Relaxed structures from a DFT study of Pd on W's site in free-standing monolayer 2H-WS2

They can include metastable forms and reference structures, such as a clean host or a free molecule. Learned potentials proposed many of the starting structures, and made any amorphous part.

A slab (PdS72W35, charge -1, net moment 3 μB), relaxed in r2SCAN+rVV10:
108
Lattice="19.0199 0 0 -9.5099 16.4717 0 0 0 19" pbc="T T F"
S 3.19 1.841 7.919
S 6.358 1.833 7.919
S 9.519 1.831 7.927
S 12.682 1.825 7.934
S -0.014 1.949 7.887
S -1.59 4.628 7.904
S 1.598 4.636 7.899
S 4.767 4.588 7.919
S 7.934 4.58 7.926
S 11.1 4.576 7.931
S 14.266 4.57 7.932
S -3.174 7.33 7.926
S 0 7.344 7.92
S 3.175 7.338 7.921
S 6.346 7.327 7.927
S 9.513 7.324 7.931
S 12.68 7.32 7.929
S -4.749 10.057 7.926
S -1.583 10.066 7.922
S 1.58 10.069 7.924
S 4.744 10.061 7.928
S 7.922 10.07 7.934
S 11.091 10.069 7.932
S -6.297 12.78 7.904
S -3.149 12.798 7.921
S 0.001 12.804 7.924
S 3.151 12.8 7.931
S 6.299 12.786 7.938
S -7.828 15.484 7.887
S -4.695 15.537 7.899
S 1.576 15.548 7.929
S 4.713 15.533 7.938
S -1.567 15.551 7.921
S 15.858 1.797 7.956
S 9.486 12.834 7.957
S 7.852 15.514 7.973
Pd 0.476 0.274 9.422
W 7.935 2.747 9.486
W 11.099 2.745 9.493
W 14.266 2.738 9.496
W -1.608 2.831 9.479
W 1.61 2.839 9.464
W 4.77 2.753 9.476
W -3.17 5.505 9.489
W 0.004 5.52 9.481
W 3.177 5.513 9.481
W 6.347 5.497 9.486
W 9.515 5.493 9.491
W 12.684 5.491 9.493
W -4.755 8.235 9.491
W -1.586 8.245 9.488
W 1.586 8.246 9.487
W 4.755 8.237 9.49
W 7.927 8.239 9.493
W 11.098 8.238 9.493
W -6.327 10.973 9.489
W -3.163 10.974 9.488
W -0.003 10.979 9.49
W 3.156 10.973 9.494
W 6.319 10.962 9.498
W 9.505 10.985 9.497
W -7.861 13.663 9.479
W -4.727 13.714 9.481
W -1.575 13.721 9.487
W 1.572 13.718 9.494
W 4.719 13.705 9.506
W 7.849 13.701 9.521
W -6.246 16.445 9.464
W 6.28 16.417 9.52
W -3.146 16.466 9.481
W 0.001 16.47 9.49
W 3.144 16.462 9.498
S 3.179 1.835 11.015
S 6.348 1.833 11.042
S 15.868 1.817 11.041
S -0.012 1.9 11.014
S 4.762 4.58 11.043
S 7.929 4.577 11.05
S 9.508 12.833 11.042
S -7.87 15.511 11.014
S 9.512 1.831 11.053
S 12.679 1.829 11.059
S -1.581 4.621 11.062
S 1.595 4.617 11.051
S 11.098 4.577 11.054
S 14.269 4.575 11.054
S -3.17 7.329 11.054
S 0.001 7.337 11.05
S 3.172 7.329 11.052
S 6.343 7.321 11.053
S 9.513 7.322 11.054
S 12.681 7.321 11.056
S -4.747 10.061 11.054
S -1.585 10.066 11.056
S 1.576 10.064 11.057
S 4.74 10.054 11.06
S 7.924 10.065 11.059
S 11.097 10.069 11.054
S -6.298 12.792 11.062
S -3.155 12.803 11.05
S -0.006 12.804 11.057
S 3.141 12.794 11.065
S 6.288 12.769 11.077
S -4.713 15.544 11.052
S 1.567 15.549 11.06
S 4.693 15.531 11.077
S 7.795 15.481 11.113
S -1.576 15.553 11.052

A slab (PdS72W35, charge -1, net moment 1 μB), relaxed in HSE06:
108
Lattice="18.9535 0 0 -9.4768 16.4142 0 0 0 19" pbc="T T F"
S 3.15 1.82 7.942
S 6.321 1.823 7.931
S 9.48 1.821 7.936
S 12.635 1.819 7.94
S -0.018 1.982 7.908
S -1.591 4.632 7.91
S 1.591 4.639 7.912
S 4.742 4.563 7.93
S 7.9 4.556 7.936
S 11.058 4.555 7.939
S 14.214 4.557 7.94
S -3.164 7.314 7.933
S -0.001 7.331 7.929
S 3.165 7.32 7.931
S 6.318 7.293 7.936
S 9.478 7.287 7.939
S 12.636 7.289 7.938
S -4.733 10.024 7.933
S -1.577 10.039 7.933
S 1.58 10.042 7.934
S 4.735 10.033 7.936
S 7.89 10.015 7.942
S 11.059 10.015 7.941
S -6.295 12.733 7.918
S 9.455 12.729 7.943
S -3.146 12.755 7.932
S 0.003 12.766 7.934
S 3.155 12.762 7.94
S -7.834 15.426 7.934
S -4.688 15.476 7.913
S -1.566 15.497 7.933
S 1.577 15.496 7.938
S 4.717 15.487 7.949
S 15.796 1.797 7.962
S 6.312 12.753 7.954
S 7.86 15.478 7.974
Pd 0.493 0.323 9.448
W 4.74 2.737 9.484
W 7.898 2.731 9.492
W 11.055 2.732 9.497
W 14.211 2.731 9.499
W -1.625 2.845 9.486
W 1.563 2.851 9.475
W -3.164 5.498 9.494
W 0.002 5.518 9.487
W 3.17 5.5 9.488
W 6.317 5.469 9.492
W 9.478 5.466 9.496
W 12.637 5.468 9.497
W -4.739 8.21 9.496
W -1.582 8.224 9.493
W 1.581 8.226 9.493
W 4.741 8.213 9.495
W 7.896 8.194 9.497
W 11.058 8.195 9.497
W -6.304 10.929 9.495
W -3.155 10.937 9.494
W 0 10.947 9.495
W 3.155 10.942 9.498
W 6.306 10.928 9.502
W 9.473 10.917 9.501
W 7.903 13.637 9.519
W 11.064 13.571 9.49
W -4.719 13.664 9.489
W -1.573 13.673 9.493
W 1.575 13.673 9.498
W 4.721 13.666 9.507
W -6.252 16.343 9.476
W -3.143 16.409 9.489
W 0.001 16.411 9.495
W 3.143 16.408 9.501
W 6.298 16.363 9.518
S 3.141 1.816 11.013
S 6.314 1.823 11.046
S 15.803 1.813 11.041
S -0.016 1.947 11.022
S 4.738 4.557 11.046
S -7.865 15.446 11
S 9.475 1.821 11.053
S 12.633 1.822 11.058
S -1.583 4.627 11.068
S 1.589 4.625 11.055
S 7.896 4.554 11.05
S 11.057 4.555 11.054
S 14.216 4.561 11.054
S -3.162 7.313 11.056
S 0 7.325 11.053
S 3.163 7.313 11.052
S 6.316 7.288 11.053
S 9.478 7.285 11.055
S 12.638 7.289 11.055
S -4.732 10.026 11.057
S -1.578 10.038 11.055
S 1.577 10.038 11.056
S 4.732 10.027 11.06
S 7.891 10.011 11.059
S 11.064 10.013 11.055
S -6.293 12.741 11.065
S 6.304 12.741 11.063
S 9.471 12.726 11.065
S -3.149 12.758 11.052
S -0.001 12.765 11.057
S 3.147 12.758 11.063
S -4.7 15.482 11.057
S -1.572 15.498 11.052
S 1.57 15.496 11.058
S 4.702 15.487 11.067
S 7.817 15.452 11.092

A slab (PdS72W35, charge -1, net moment 3 μB), relaxed in HSE06:
108
Lattice="18.9535 0 0 -9.4768 16.4142 0 0 0 19" pbc="T T F"
S 3.181 1.836 7.923
S 6.336 1.827 7.921
S 9.485 1.825 7.928
S 12.637 1.819 7.934
S -0.01 1.94 7.896
S -1.584 4.612 7.906
S 1.593 4.622 7.901
S 4.751 4.573 7.921
S 7.906 4.565 7.927
S 11.061 4.56 7.931
S 14.216 4.555 7.932
S -3.163 7.305 7.926
S -0.001 7.319 7.921
S 3.163 7.313 7.922
S 6.323 7.302 7.928
S 9.48 7.299 7.932
S 12.635 7.295 7.93
S -4.732 10.022 7.926
S -1.578 10.031 7.923
S 1.573 10.034 7.925
S 4.726 10.025 7.929
S 7.894 10.034 7.934
S 11.052 10.034 7.933
S -6.275 12.736 7.906
S 6.273 12.739 7.937
S -3.139 12.753 7.921
S 0 12.76 7.925
S 3.137 12.754 7.93
S -7.801 15.435 7.896
S -4.677 15.482 7.901
S -1.562 15.496 7.922
S 1.568 15.494 7.928
S 4.692 15.477 7.937
S 15.803 1.791 7.957
S 9.453 12.79 7.958
S 7.81 15.452 7.965
Pd 0.474 0.273 9.425
W 9.478 -0.002 9.486
W 4.756 2.746 9.474
W 7.907 2.739 9.483
W 11.059 2.736 9.489
W 14.215 2.729 9.491
W -1.601 2.822 9.476
W 1.606 2.833 9.463
W -3.16 5.487 9.485
W 0.004 5.502 9.478
W 3.167 5.496 9.478
W 6.326 5.479 9.483
W 9.482 5.474 9.487
W 12.639 5.473 9.488
W -4.738 8.207 9.487
W -1.581 8.216 9.484
W 1.58 8.217 9.484
W 4.737 8.209 9.486
W 7.899 8.21 9.489
W 11.059 8.209 9.489
W -6.305 10.934 9.485
W -3.152 10.936 9.484
W -0.004 10.94 9.486
W 3.144 10.935 9.49
W 6.296 10.923 9.494
W 9.471 10.946 9.492
W -7.833 13.616 9.476
W -4.709 13.666 9.478
W -1.57 13.673 9.484
W 1.565 13.67 9.49
W 4.699 13.656 9.5
W 7.817 13.651 9.514
W -6.219 16.388 9.463
W -3.133 16.408 9.479
W 3.131 16.405 9.493
W 6.254 16.359 9.513
S 3.171 1.831 11.009
S 6.327 1.827 11.035
S 9.479 1.825 11.044
S 12.634 1.822 11.049
S 15.811 1.809 11.03
S -0.008 1.895 11.006
S 1.59 4.605 11.045
S 4.746 4.566 11.035
S 7.902 4.562 11.041
S 11.059 4.561 11.045
S 14.218 4.559 11.045
S -3.16 7.304 11.045
S 0 7.312 11.042
S 3.16 7.306 11.044
S 6.321 7.297 11.044
S 9.48 7.297 11.045
S 12.636 7.295 11.046
S -4.731 10.025 11.045
S -1.579 10.03 11.047
S 1.57 10.029 11.049
S 7.895 10.03 11.049
S 11.057 10.034 11.045
S -3.143 12.758 11.042
S -0.006 12.759 11.049
S 9.473 12.788 11.031
S -7.838 15.459 11.007
S -4.692 15.488 11.045
S -1.569 15.498 11.044
S -1.576 4.606 11.053
S 4.722 10.019 11.051
S -6.275 12.746 11.054
S 3.129 12.749 11.056
S 6.263 12.724 11.066
S 7.758 15.422 11.104
S 1.561 15.494 11.051
S 4.674 15.477 11.066

A slab (PdS72W35, charge -1, net moment 1 μB), relaxed in HSE06:
108
Lattice="18.9535 0 0 -9.4768 16.4142 0 0 0 19" pbc="T T F"
S 3.154 1.822 7.923
S 6.325 1.823 7.923
S 9.482 1.82 7.935
S 12.636 1.818 7.943
S -0.019 1.999 7.878
S -1.594 4.633 7.903
S 1.592 4.646 7.9
S 4.744 4.566 7.922
S 7.902 4.557 7.933
S 11.059 4.554 7.939
S 14.213 4.555 7.94
S -3.166 7.314 7.931
S -0.002 7.334 7.924
S 3.166 7.323 7.927
S 6.32 7.295 7.935
S 9.478 7.288 7.939
S 12.636 7.289 7.938
S -4.734 10.023 7.932
S -1.577 10.039 7.93
S 1.581 10.044 7.933
S 4.737 10.035 7.938
S 7.89 10.016 7.945
S 11.057 10.014 7.942
S -6.295 12.73 7.912
S 9.447 12.729 7.949
S -3.144 12.753 7.928
S 0.005 12.766 7.933
S 3.158 12.764 7.944
S -7.821 15.417 7.906
S -4.682 15.474 7.902
S -1.563 15.496 7.929
S 1.58 15.496 7.939
S 15.793 1.79 7.965
S 6.316 12.759 7.965
S 4.725 15.488 7.959
S 7.884 15.49 8.011
Pd 0.491 0.323 9.401
W 4.74 2.737 9.472
W 7.898 2.731 9.488
W 11.056 2.731 9.497
W 14.212 2.731 9.502
W -1.626 2.844 9.476
W 1.564 2.851 9.453
W -3.164 5.498 9.491
W 0.002 5.518 9.478
W 3.17 5.5 9.48
W 6.317 5.469 9.488
W 9.478 5.465 9.495
W 12.637 5.468 9.497
W -4.739 8.209 9.495
W -1.582 8.224 9.49
W 1.581 8.225 9.489
W 4.74 8.212 9.493
W 7.896 8.194 9.498
W 11.058 8.194 9.498
W -6.303 10.929 9.493
W -3.155 10.937 9.491
W 0 10.947 9.493
W 3.155 10.942 9.5
W 6.306 10.927 9.506
W 9.472 10.916 9.505
W 7.903 13.636 9.539
W 11.064 13.569 9.484
W -4.719 13.665 9.481
W -1.573 13.673 9.49
W 1.575 13.673 9.5
W 4.721 13.666 9.516
W -6.253 16.343 9.457
W -3.143 16.409 9.481
W 0.002 16.411 9.494
W 3.144 16.408 9.505
W 6.299 16.364 9.537
S 3.137 1.814 10.995
S 6.31 1.823 11.038
S 15.807 1.82 11.045
S -0.015 1.93 10.992
S 1.588 4.619 11.042
S 4.736 4.553 11.037
S 7.894 4.553 11.047
S 0 7.322 11.047
S 3.161 7.31 11.048
S -3.151 12.76 11.047
S -7.881 15.455 10.97
S -4.707 15.485 11.045
S -1.576 15.499 11.048
S 9.473 1.821 11.051
S 12.632 1.823 11.06
S -1.58 4.623 11.06
S 11.056 4.555 11.054
S 14.218 4.562 11.054
S -3.16 7.312 11.054
S 6.314 7.286 11.052
S 9.477 7.284 11.055
S 12.638 7.289 11.055
S -4.731 10.026 11.055
S -1.578 10.037 11.053
S 1.575 10.036 11.055
S 4.73 10.024 11.061
S 7.89 10.009 11.062
S 11.066 10.013 11.056
S -6.293 12.744 11.059
S 6.3 12.735 11.074
S 9.479 12.724 11.071
S -0.004 12.765 11.056
S 3.144 12.756 11.066
S 7.802 15.441 11.122
S 1.568 15.497 11.059
S 4.697 15.486 11.077

A slab (PdS72W35, charge -2), relaxed in r2SCAN+rVV10:
108
Lattice="19.0199 0 0 -9.5099 16.4717 0 0 0 19" pbc="T T F"
S 6.341 1.83 7.938
S 9.51 1.83 7.939
S 12.675 1.832 7.939
S -1.594 4.641 7.91
S 1.591 4.639 7.925
S 4.755 4.576 7.938
S 7.925 4.576 7.94
S 11.096 4.577 7.94
S 14.264 4.582 7.939
S -3.17 7.337 7.935
S -0.001 7.349 7.934
S 3.173 7.338 7.935
S 6.339 7.321 7.939
S 9.511 7.321 7.94
S 12.681 7.322 7.939
S -4.741 10.058 7.935
S -1.577 10.071 7.933
S 1.584 10.072 7.934
S 4.749 10.065 7.936
S 7.924 10.061 7.939
S 11.1 10.062 7.939
S -6.288 12.771 7.91
S -3.146 12.797 7.934
S 0.005 12.808 7.934
S 3.156 12.803 7.932
S 6.318 12.794 7.943
S -4.697 15.53 7.925
S 4.729 15.546 7.943
S 7.839 15.507 7.922
S -1.569 15.55 7.935
S 1.581 15.552 7.936
S 3.159 1.824 7.957
S 15.843 1.817 7.953
S -0.04 1.947 7.953
S 9.495 12.811 7.952
S -7.845 15.463 7.953
Pd 0.545 0.315 9.494
W 4.755 2.745 9.5
W 7.925 2.743 9.501
W 11.091 2.746 9.501
W 14.259 2.746 9.501
W 1.568 2.849 9.498
W -1.645 2.855 9.5
W -3.167 5.518 9.501
W -0.006 5.532 9.5
W 3.177 5.516 9.5
W 6.338 5.492 9.501
W 9.511 5.491 9.501
W 12.681 5.494 9.501
W -4.75 8.239 9.501
W 4.754 8.24 9.501
W 7.924 8.232 9.501
W 11.098 8.235 9.501
W -1.585 8.251 9.501
W 1.585 8.251 9.501
W -6.315 10.97 9.5
W -3.157 10.973 9.501
W 0.003 10.983 9.501
W 3.162 10.98 9.501
W 6.326 10.969 9.501
W 9.508 10.976 9.501
W -7.86 13.62 9.499
W -4.722 13.701 9.5
W -1.572 13.719 9.5
W 1.58 13.72 9.501
W 4.728 13.711 9.501
W 7.895 13.713 9.503
W -6.259 16.405 9.498
W -3.145 16.465 9.5
W 0.003 16.469 9.501
W 3.152 16.466 9.501
W 6.314 16.452 9.503
S 3.157 1.823 11.04
S 15.843 1.819 11.05
S -0.041 1.941 11.039
S -7.85 15.466 11.039
S 6.34 1.83 11.062
S 9.509 1.83 11.063
S 12.675 1.832 11.064
S -1.593 4.64 11.09
S 1.59 4.637 11.074
S 4.755 4.575 11.062
S 7.925 4.575 11.061
S 11.095 4.577 11.062
S 14.265 4.582 11.062
S -3.17 7.337 11.067
S -0.001 7.349 11.066
S 3.172 7.338 11.066
S 6.339 7.321 11.063
S 9.511 7.321 11.062
S 12.682 7.322 11.063
S -4.741 10.058 11.067
S -1.578 10.071 11.068
S 1.584 10.072 11.067
S 4.748 10.065 11.066
S 7.924 10.061 11.064
S 11.1 10.063 11.062
S -6.288 12.772 11.09
S -3.146 12.797 11.066
S 0.004 12.808 11.067
S 3.156 12.803 11.07
S 6.317 12.793 11.06
S 9.497 12.811 11.05
S -4.699 15.531 11.074
S 4.727 15.546 11.06
S 7.836 15.505 11.086
S -1.569 15.55 11.066
S 1.58 15.552 11.066

A slab (PdS72W35, charge -2, net moment 2 μB), relaxed in r2SCAN+rVV10:
108
Lattice="19.0199 0 0 -9.5099 16.4717 0 0 0 19" pbc="T T F"
S 3.181 1.838 7.946
S 6.352 1.831 7.939
S 9.517 1.828 7.945
S 12.681 1.823 7.948
S -0.012 1.973 7.907
S -1.59 4.634 7.918
S 4.763 4.587 7.939
S 7.931 4.577 7.945
S 11.1 4.573 7.948
S 14.267 4.57 7.948
S 1.598 4.651 7.916
S -3.174 7.333 7.943
S 3.174 7.345 7.938
S 6.342 7.325 7.945
S 9.513 7.32 7.948
S 12.682 7.318 7.946
S -0.002 7.352 7.938
S -4.751 10.061 7.943
S -1.585 10.07 7.939
S 1.58 10.074 7.941
S 4.745 10.066 7.943
S 7.917 10.061 7.949
S 11.094 10.061 7.949
S -6.311 12.786 7.922
S -3.154 12.799 7.94
S 0 12.806 7.941
S 3.155 12.802 7.946
S -7.844 15.485 7.92
S -4.698 15.533 7.917
S -1.569 15.549 7.939
S 1.578 15.547 7.945
S 15.857 1.802 7.97
S 6.313 12.792 7.954
S 9.488 12.801 7.959
S 4.72 15.534 7.951
S 7.879 15.528 7.998
Pd 0.536 0.332 9.457
W 7.932 2.744 9.504
W 11.099 2.742 9.509
W 14.265 2.735 9.511
W -1.625 2.843 9.498
W 4.765 2.752 9.496
W 1.603 2.866 9.485
W -3.167 5.508 9.506
W 0.003 5.53 9.499
W 3.175 5.523 9.5
W 6.344 5.495 9.504
W 9.514 5.49 9.507
W 12.685 5.49 9.508
W -4.755 8.238 9.508
W 4.754 8.243 9.507
W 7.925 8.233 9.509
W 11.099 8.232 9.509
W -1.588 8.25 9.505
W 1.585 8.253 9.505
W -6.327 10.979 9.507
W -3.165 10.975 9.506
W -0.004 10.982 9.507
W 3.158 10.977 9.51
W 6.318 10.967 9.513
W 9.501 10.972 9.512
W 11.123 13.631 9.5
W -4.733 13.714 9.5
W -1.576 13.72 9.505
W 1.575 13.717 9.51
W 4.725 13.708 9.518
W 7.89 13.69 9.528
W -6.244 16.428 9.487
W 6.298 16.416 9.527
W -3.148 16.461 9.5
W 0.002 16.467 9.507
W 3.148 16.458 9.512
S 3.172 1.833 11.031
S -0.011 1.934 11.043
S -7.878 15.507 11.031
S 6.344 1.83 11.06
S 9.512 1.829 11.068
S 12.679 1.825 11.074
S 15.865 1.816 11.054
S -1.582 4.629 11.083
S 1.595 4.636 11.074
S 4.758 4.581 11.06
S 7.927 4.575 11.066
S 11.099 4.574 11.069
S 14.269 4.573 11.068
S -3.171 7.332 11.07
S -0.001 7.346 11.068
S 3.172 7.339 11.069
S 6.34 7.32 11.068
S 9.513 7.318 11.069
S 12.683 7.318 11.071
S -4.75 10.063 11.071
S -1.586 10.07 11.073
S 1.577 10.07 11.074
S 4.742 10.061 11.076
S 7.917 10.057 11.074
S 11.098 10.061 11.069
S -6.31 12.794 11.082
S -3.158 12.803 11.067
S -0.004 12.806 11.074
S 3.148 12.798 11.08
S 6.306 12.78 11.084
S 9.504 12.799 11.068
S -4.711 15.539 11.074
S 1.572 15.547 11.075
S 4.707 15.534 11.087
S 7.837 15.503 11.093
S -1.575 15.551 11.069

A slab (PdS72W35, charge -2, net moment 4 μB), relaxed in r2SCAN+rVV10:
108
Lattice="19.0199 0 0 -9.5099 16.4717 0 0 0 19" pbc="T T F"
S -0.034 2.057 7.791
S -7.743 15.413 7.789
S 3.177 1.833 7.89
S 6.356 1.829 7.919
S 9.522 1.829 7.946
S -1.607 4.644 7.92
S 1.594 4.647 7.899
S 4.763 4.589 7.919
S 7.933 4.58 7.94
S -3.175 7.336 7.947
S 3.174 7.346 7.932
S 6.346 7.331 7.946
S -0.001 7.355 7.931
S -4.743 10.053 7.947
S -1.579 10.069 7.942
S 1.586 10.076 7.945
S -6.291 12.758 7.921
S -3.14 12.792 7.931
S 0.01 12.806 7.945
S -4.687 15.527 7.899
S -1.561 15.547 7.932
S 12.688 1.824 7.964
S 15.86 1.788 7.991
S 11.1 4.574 7.956
S 14.264 4.568 7.958
S 9.512 7.325 7.955
S 12.679 7.319 7.956
S 4.749 10.07 7.954
S 7.924 10.075 7.964
S 11.088 10.068 7.958
S 3.163 12.806 7.962
S 6.315 12.805 7.985
S 9.479 12.839 7.99
S 1.586 15.549 7.954
S 4.737 15.537 7.984
S 7.909 15.547 8.07
Pd 0.357 0.203 9.234
W 1.583 2.808 9.427
W -6.285 16.437 9.426
W 4.752 2.743 9.463
W 7.927 2.744 9.496
W 11.097 2.743 9.517
W 14.272 2.74 9.526
W -1.587 2.831 9.483
W -3.175 5.516 9.51
W 0 5.529 9.484
W 3.173 5.512 9.482
W 6.34 5.492 9.496
W 9.511 5.491 9.511
W 12.682 5.491 9.519
W -4.753 8.237 9.516
W -1.583 8.249 9.507
W 1.586 8.248 9.502
W 4.753 8.237 9.508
W 7.925 8.238 9.517
W 11.097 8.237 9.518
W -6.32 10.964 9.51
W -3.157 10.975 9.507
W 0 10.981 9.511
W 3.16 10.976 9.52
W 6.321 10.967 9.529
W 9.51 10.989 9.526
W -7.853 13.681 9.482
W -4.721 13.706 9.484
W -1.573 13.72 9.502
W 1.576 13.719 9.52
W 4.723 13.708 9.548
W -3.149 16.463 9.482
W 0.001 16.468 9.508
W 3.149 16.462 9.529
W 7.862 13.706 9.585
W 6.29 16.425 9.586
S 3.145 1.815 10.983
S 6.326 1.829 11.04
S -0.017 1.908 11.003
S 1.589 4.589 11.031
S 4.747 4.563 11.04
S -7.865 15.502 11.003
S -4.74 15.553 11.031
S 9.502 1.831 11.068
S 12.679 1.832 11.085
S 15.887 1.836 11.072
S -1.578 4.625 11.065
S 7.918 4.571 11.061
S 11.093 4.575 11.076
S 14.27 4.578 11.08
S -3.166 7.334 11.077
S 0.005 7.334 11.065
S 3.168 7.319 11.062
S 6.337 7.313 11.068
S 9.509 7.319 11.076
S 12.681 7.321 11.08
S 4.74 10.05 11.084
S -4.741 10.063 11.077
S -1.581 10.068 11.076
S 1.577 10.062 11.077
S 7.926 10.064 11.085
S 11.101 10.069 11.08
S -6.294 12.792 11.064
S -3.155 12.808 11.064
S -0.007 12.806 11.077
S 3.139 12.793 11.096
S 6.289 12.765 11.12
S 9.534 12.839 11.072
S 4.689 15.534 11.121
S -1.587 15.554 11.062
S 1.563 15.551 11.084
S 7.763 15.463 11.211

A slab (PdS72W35, charge -2), relaxed in HSE06:
108
Lattice="18.9535 0 0 -9.4768 16.4142 0 0 0 19" pbc="T T F"
S 6.31 1.82 7.944
S 9.47 1.821 7.943
S 12.623 1.825 7.943
S 15.764 1.822 7.948
S -1.593 4.622 7.914
S 1.579 4.619 7.929
S 4.731 4.554 7.944
S 7.891 4.556 7.945
S 11.051 4.559 7.944
S 14.209 4.572 7.944
S -3.16 7.313 7.938
S -0.002 7.322 7.94
S 3.16 7.312 7.941
S 6.313 7.291 7.943
S 9.474 7.291 7.944
S 12.635 7.295 7.943
S -4.724 10.021 7.938
S -1.57 10.036 7.938
S 1.582 10.038 7.939
S 4.736 10.033 7.941
S 7.892 10.019 7.944
S 11.064 10.02 7.944
S -6.27 12.723 7.914
S 9.46 12.741 7.949
S -3.136 12.752 7.94
S 0.008 12.765 7.939
S 3.155 12.764 7.939
S 6.314 12.762 7.949
S -4.686 15.472 7.929
S -1.564 15.495 7.941
S 1.581 15.499 7.941
S 4.732 15.501 7.949
S 7.852 15.476 7.926
S 3.133 1.808 7.966
S -0.051 1.93 7.966
S -7.831 15.405 7.966
W 15.777 0.013 9.501
Pd 0.519 0.3 9.497
W 4.73 2.73 9.5
W 7.89 2.73 9.501
W 11.045 2.736 9.501
W 14.198 2.743 9.501
W 1.542 2.838 9.499
W 17.284 2.842 9.5
W -3.157 5.502 9.5
W -0.007 5.51 9.5
W 3.16 5.493 9.5
W 6.309 5.467 9.501
W 9.472 5.469 9.501
W 12.63 5.475 9.5
W -4.735 8.209 9.5
W -1.581 8.222 9.5
W 1.579 8.222 9.5
W 4.737 8.212 9.501
W 7.892 8.197 9.501
W 11.057 8.201 9.501
W -6.29 10.929 9.5
W -3.146 10.934 9.5
W 0.006 10.946 9.5
W 3.156 10.944 9.501
W 6.308 10.937 9.501
W 9.475 10.924 9.501
W 11.103 13.547 9.5
W -4.708 13.653 9.5
W -1.566 13.67 9.5
W 1.579 13.675 9.501
W 4.727 13.672 9.501
W 7.9 13.656 9.501
W -6.248 16.33 9.499
W -3.139 16.405 9.5
W 0.004 16.411 9.501
W 3.149 16.409 9.501
S 3.132 1.808 11.033
S -0.051 1.927 11.031
S -7.834 15.406 11.031
S 6.309 1.82 11.057
S 9.47 1.821 11.058
S 12.623 1.825 11.058
S 15.765 1.823 11.053
S -1.593 4.622 11.086
S 1.579 4.619 11.07
S 4.731 4.554 11.057
S 7.891 4.556 11.056
S 11.051 4.559 11.057
S 14.21 4.572 11.057
S -3.16 7.313 11.062
S -0.002 7.321 11.061
S 3.16 7.311 11.06
S 6.313 7.29 11.058
S 9.474 7.291 11.057
S 12.635 7.295 11.058
S -4.724 10.021 11.062
S -1.57 10.036 11.062
S 1.582 10.038 11.062
S 4.736 10.033 11.06
S 7.892 10.019 11.058
S 11.065 10.02 11.057
S -6.271 12.724 11.086
S 9.461 12.741 11.053
S -3.136 12.752 11.061
S 0.008 12.765 11.062
S 3.155 12.764 11.062
S 6.314 12.761 11.053
S -4.687 15.472 11.071
S -1.565 15.495 11.06
S 1.58 15.499 11.06
S 4.732 15.501 11.053
S 7.851 15.475 11.077

A slab (PdS72W35, charge -2, net moment 2 μB), relaxed in HSE06:
108
Lattice="18.9535 0 0 -9.4768 16.4142 0 0 0 19" pbc="T T F"
S 6.326 1.824 7.944
S 9.483 1.821 7.942
S 12.643 1.816 7.942
S -0.006 1.967 7.936
S -1.579 4.632 7.919
S 1.594 4.639 7.925
S 4.744 4.568 7.944
S 7.903 4.557 7.943
S 11.064 4.554 7.944
S 14.224 4.552 7.944
S -3.161 7.313 7.94
S 0 7.332 7.938
S 3.164 7.321 7.938
S 6.319 7.294 7.942
S 9.481 7.288 7.942
S 12.641 7.289 7.942
S -4.734 10.029 7.939
S -1.58 10.04 7.937
S 1.573 10.041 7.937
S 4.728 10.028 7.936
S 7.889 10.016 7.942
S 11.062 10.018 7.944
S -6.298 12.746 7.926
S 6.294 12.74 7.94
S 9.462 12.734 7.942
S -3.15 12.759 7.941
S -0.004 12.764 7.937
S 3.141 12.754 7.936
S -4.695 15.483 7.927
S -1.57 15.496 7.939
S 1.568 15.493 7.939
S 4.692 15.473 7.933
S 7.818 15.451 7.947
S 3.165 1.829 7.965
S 15.823 1.792 7.972
S -7.858 15.448 7.963
Pd 0.512 0.344 9.502
W 4.75 2.743 9.5
W 7.906 2.733 9.5
W 11.063 2.73 9.499
W 14.223 2.723 9.499
W -1.6 2.856 9.5
W 1.604 2.869 9.501
W -3.157 5.496 9.5
W 0.004 5.523 9.5
W 3.168 5.51 9.5
W 6.323 5.474 9.5
W 9.483 5.467 9.499
W 12.644 5.467 9.499
W -4.738 8.211 9.5
W -1.582 8.227 9.5
W 1.581 8.229 9.5
W 4.739 8.215 9.499
W 7.898 8.197 9.499
W 11.062 8.196 9.499
W -6.304 10.938 9.499
W -3.156 10.939 9.499
W -0.004 10.947 9.499
W 3.149 10.939 9.499
W 6.296 10.926 9.499
W 9.47 10.922 9.499
W 7.884 13.62 9.498
W 11.063 13.575 9.499
W -4.722 13.668 9.5
W -1.574 13.673 9.499
W 1.568 13.669 9.499
W 4.708 13.659 9.499
W 6.275 16.331 9.498
W -6.231 16.37 9.5
W -3.14 16.404 9.5
W 0.001 16.41 9.499
W 3.138 16.401 9.499
S 3.165 1.829 11.037
S 15.823 1.791 11.027
S -7.857 15.447 11.038
S 7.819 15.452 11.048
S 6.326 1.824 11.056
S 9.484 1.821 11.057
S 12.643 1.816 11.057
S -0.006 1.969 11.066
S -1.579 4.632 11.081
S 1.594 4.64 11.076
S 4.745 4.568 11.056
S 7.903 4.557 11.056
S 11.064 4.554 11.055
S 14.224 4.552 11.055
S -3.161 7.313 11.059
S 0 7.332 11.061
S 3.164 7.322 11.061
S 6.32 7.294 11.057
S 9.481 7.289 11.056
S 12.64 7.289 11.057
S -4.735 10.029 11.06
S -1.58 10.04 11.062
S 1.574 10.041 11.061
S 4.729 10.029 11.062
S 7.888 10.016 11.056
S 11.061 10.018 11.054
S -6.298 12.746 11.073
S 6.294 12.74 11.057
S 9.461 12.734 11.056
S -3.15 12.759 11.058
S -0.004 12.764 11.062
S 3.141 12.755 11.062
S -4.694 15.482 11.073
S -1.569 15.496 11.06
S 1.568 15.493 11.059
S 4.692 15.473 11.065
